Relaxed structures: Pm-3m FeNi3(100) on P3121 GeO2(10-11)

3 cells of FeNi3(100) on 1 of GeO2(10-11), with [011] along [1-210]; the film is strained by −0.6% and −4.8% in the plane and +2.9% along its normal. The learned potential PET-MAD placed the film on the substrate, for up to three pairs of terminations. DFT then relaxed up to 6 Å on each side of the interface, with the rest of the substrate held and the rest of the film rigid, and the same atoms of each slab alone.

The strained slab of Pm-3m FeNi3(100) alone (12 Fe and 36 Ni atoms), relaxed in r2SCAN+rVV10:
48
Lattice="4.9275 0 0 -2.4637 7.081 0 0 0 25.92" pbc="T T F"
Fe 1.851 0.5 6.609
Fe -0.613 2.86 6.609
Fe 1.851 5.22 6.609
Ni 4.315 0.5 6.738
Ni 1.851 2.86 6.738
Ni -0.612 5.22 6.738
Ni 0.619 1.68 8.46
Ni 3.083 1.68 8.458
Ni 0.619 4.04 8.458
Ni 3.083 4.04 8.46
Ni -1.844 6.401 8.458
Ni 0.619 6.401 8.46
Fe 1.851 0.5 10.249
Fe -0.613 2.86 10.249
Fe 1.851 5.22 10.249
Ni 4.315 0.5 10.268
Ni 1.851 2.86 10.268
Ni -0.613 5.22 10.268
Ni 0.619 1.68 12.058
Ni 3.083 1.68 12.058
Ni 0.619 4.04 12.058
Ni 3.083 4.04 12.058
Ni -1.844 6.401 12.058
Ni 0.619 6.401 12.058
Fe 1.851 0.5 13.862
Ni 4.315 0.5 13.862
Fe -0.613 2.86 13.862
Ni 1.851 2.86 13.862
Ni -0.613 5.22 13.862
Fe 1.851 5.22 13.862
Ni 0.619 1.68 15.666
Ni 3.083 1.68 15.666
Ni 0.619 4.04 15.666
Ni 3.083 4.04 15.666
Ni -1.844 6.401 15.666
Ni 0.619 6.401 15.666
Fe 1.851 0.5 17.469
Ni 4.315 0.5 17.469
Fe -0.613 2.86 17.469
Ni 1.851 2.86 17.469
Ni -0.613 5.22 17.469
Fe 1.851 5.22 17.469
Ni 0.619 1.68 19.273
Ni 3.083 1.68 19.273
Ni 0.619 4.04 19.273
Ni 3.083 4.04 19.273
Ni -1.844 6.401 19.273
Ni 0.619 6.401 19.273

The interface (12 Fe, 18 Ge, 36 Ni and 36 O atoms), relaxed in r2SCAN+rVV10:
102
Lattice="4.9275 0 0 -2.4637 7.081 0 0 0 48" pbc="T T F"
O 1.524 1.927 7.17
O -0.445 4.033 7.879
Ge 0.605 2.662 8.32
O 2.32 5.785 8.465
Ge -1.002 5.257 8.917
O -0.179 6.808 9.015
O -0.537 1.62 9.326
Ge 1.492 7.062 9.269
O 1.402 3.348 9.806
O -1.032 4.797 10.627
O 1.804 6.716 11.223
Ge 1.156 2.746 11.399
O 2.004 1.218 11.698
Ge 2.807 5.279 11.861
O -0.425 2.464 12.085
Ge 3.618 1 12.287
O 1.726 4.053 12.431
O -1.168 5.784 13.218
O 3.76 0.464 13.929
O 1.726 2.195 14.716
Ge -1.364 5.299 14.891
O -0.559 3.769 15.18
Ge 2.727 0.869 15.276
O 1.905 5.05 15.372
Ge 1.1 3.521 15.661
O -0.737 6.625 15.836
O 3.76 1.275 16.623
O 1.296 3.035 17.334
O -0.737 4.766 18.121
Ge 3.564 0.789 18.296
O 1.905 6.341 18.586
Ge 0.264 3.441 18.681
O 1.905 0.541 18.777
Ge -1.364 6.092 19.067
O 4.19 2.115 19.242
O 1.296 3.846 20.029
O -1.168 5.607 20.74
O 4.221 0.24 21.538
Ge 1.093 3.354 21.696
O 1.894 1.817 21.947
Ge 2.746 5.991 22.111
O -0.564 3.1 22.17
Ge 3.548 1.572 22.436
O 1.738 4.665 22.631
O -1.126 6.34 23.466
O 3.657 1.102 24.104
O 1.682 2.944 25.045
Ge -1.418 5.947 25.151
Ge 2.699 1.594 25.473
O 1.816 5.707 25.45
O -0.599 4.548 25.841
O 1.628 0.283 26.068
Ge 1.16 4.202 26.237
O 3.88 1.71 26.745
Ni 1.556 0.441 28.159
Ni 4.061 0.453 28.187
Ni -0.826 2.845 28.242
Ni -0.849 5.172 28.223
Ni 1.619 2.882 28.277
Ni 1.644 5.206 28.313
Fe 0.365 1.648 29.961
Ni 2.802 1.655 29.988
Ni 0.361 4.014 30.035
Fe 2.864 4.021 30.003
Ni -2.08 6.388 30.001
Fe 0.348 6.39 29.956
Ni 1.603 0.485 31.807
Ni 4.066 0.48 31.792
Ni -0.863 2.834 31.806
Ni 1.604 2.842 31.798
Ni -0.852 5.207 31.815
Ni 1.611 5.209 31.798
Fe 0.376 1.663 33.599
Ni 2.84 1.663 33.599
Ni 0.376 4.023 33.599
Fe 2.84 4.023 33.599
Ni -2.088 6.384 33.599
Fe 0.376 6.384 33.599
Ni 1.608 0.483 35.403
Ni 4.072 0.483 35.403
Ni -0.856 2.843 35.403
Ni 1.608 2.843 35.403
Ni -0.856 5.204 35.403
Ni 1.608 5.204 35.403
Fe 0.376 1.663 37.207
Ni 2.84 1.663 37.207
Ni 0.376 4.023 37.207
Fe 2.84 4.023 37.207
Ni -2.088 6.384 37.207
Fe 0.376 6.384 37.207
Ni 1.608 0.483 39.01
Ni 4.072 0.483 39.01
Ni -0.856 2.843 39.01
Ni 1.608 2.843 39.01
Ni -0.856 5.204 39.01
Ni 1.608 5.204 39.01
Fe 0.376 1.663 40.814
Ni 2.84 1.663 40.814
Ni 0.376 4.023 40.814
Fe 2.84 4.023 40.814
Ni -2.088 6.384 40.814
Fe 0.376 6.384 40.814

The strained slab of Pm-3m FeNi3(100) alone (12 Fe and 36 Ni atoms), relaxed in r2SCAN+rVV10:
48
Lattice="4.9275 0 0 -2.4637 7.081 0 0 0 25.92" pbc="T T F"
Ni 1.605 0.492 6.714
Ni 4.069 0.492 6.711
Ni -0.858 2.852 6.715
Ni 1.605 2.852 6.711
Ni -0.858 5.213 6.711
Ni 1.605 5.213 6.714
Fe 0.374 1.672 8.421
Fe 2.837 4.032 8.421
Fe 0.374 6.393 8.421
Ni 2.837 1.672 8.472
Ni 0.374 4.032 8.472
Ni -2.09 6.393 8.472
Ni 1.605 0.492 10.262
Ni 4.069 0.492 10.261
Ni -0.858 2.852 10.262
Ni 1.605 2.852 10.261
Ni -0.858 5.213 10.261
Ni 1.605 5.213 10.262
Fe 0.374 1.672 12.058
Ni 2.837 1.672 12.058
Ni 0.373 4.033 12.058
Fe 2.837 4.033 12.058
Ni -2.09 6.393 12.058
Fe 0.373 6.393 12.058
Ni 1.605 0.492 13.862
Ni 4.069 0.492 13.862
Ni -0.858 2.852 13.862
Ni 1.605 2.852 13.862
Ni -0.858 5.213 13.862
Ni 1.605 5.213 13.862
Fe 0.374 1.672 15.666
Ni 2.837 1.672 15.666
Ni 0.373 4.033 15.666
Fe 2.837 4.033 15.666
Ni -2.09 6.393 15.666
Fe 0.373 6.393 15.666
Ni 1.605 0.492 17.469
Ni 4.069 0.492 17.469
Ni -0.858 2.852 17.469
Ni 1.605 2.852 17.469
Ni -0.858 5.213 17.469
Ni 1.605 5.213 17.469
Fe 0.374 1.672 19.273
Ni 2.837 1.672 19.273
Ni 0.373 4.033 19.273
Fe 2.837 4.033 19.273
Ni -2.09 6.393 19.273
Fe 0.373 6.393 19.273
